Computed properties of TiNbW2C3 (P2/m)

TiNbW2C3 was derived from Ti2W2C3 (C2/m; itself a constructed crystal) by making a 2 + 2 superlattice of Ti and Nb (100) planes (on the ordered crystal's own axes).

We optimised the atoms and lattice with plane-wave r2SCAN in VASP, keeping the symmetry. For comparison we relaxed it with the machine-learned potential PET-MAD-S 1.6.

Computing times, on virtual CPUs of a shared Intel Xeon server
Method | k-points | One run
r2SCAN (VASP) | 11×7×4 | not given
r2SCAN (GPAW) | 11×7×4 | 8.7 min on 8 CPUs
PET-MAD-S 1.6 | n/a | under 1 s on 1 CPU
One run is the wall time to compute the 14-atom cell from scratch, at fixed geometry with those k-points, plus any analysis of its bands, orbitals and charges, which differs between methods.

The formation energy's elemental references include diamond-cubic C. The density of states is a broadened average over interpolated bands, and can be 20% or more from the value at the Fermi level itself.

data_TiNbW2C3
_symmetry_space_group_name_H-M 'P2/m'
_symmetry_Int_Tables_number 10
_cell_length_a 5.293
_cell_length_b 3.077
_cell_length_c 10.183
_cell_angle_alpha 90
_cell_angle_beta 101.43
_cell_angle_gamma 90
loop_
_atom_site_label
_atom_site_fract_x
_atom_site_fract_y
_atom_site_fract_z
C1 0 0 0
C2 0 0.5 0.5
C3 0.2451 0 0.7512
C4 0.2518 0.5 0.2418
Nb1 0.1368 0 0.3732
Ti1 0.8752 0.5 0.1236
W1 0.3655 0 0.1275
W2 0.3612 0.5 0.6315

Method | Formation energy (eV/atom) | Volume per atom (Å³) | Bulk modulus (GPa) | Density of states within 0.4 eV of E_F (states/eV per atom)
r2SCAN | −0.507 | 11.61 | n/a | 0.32
PET-MAD-S 1.6 | −0.509 | 11.55 | 265 | n/a

It has no band gap in r2SCAN, and the states at the Fermi level are mainly W d and Ti d.

At 0 K, PET-MAD-S 1.6 finds no imaginary vibration in a supercell of 56 atoms.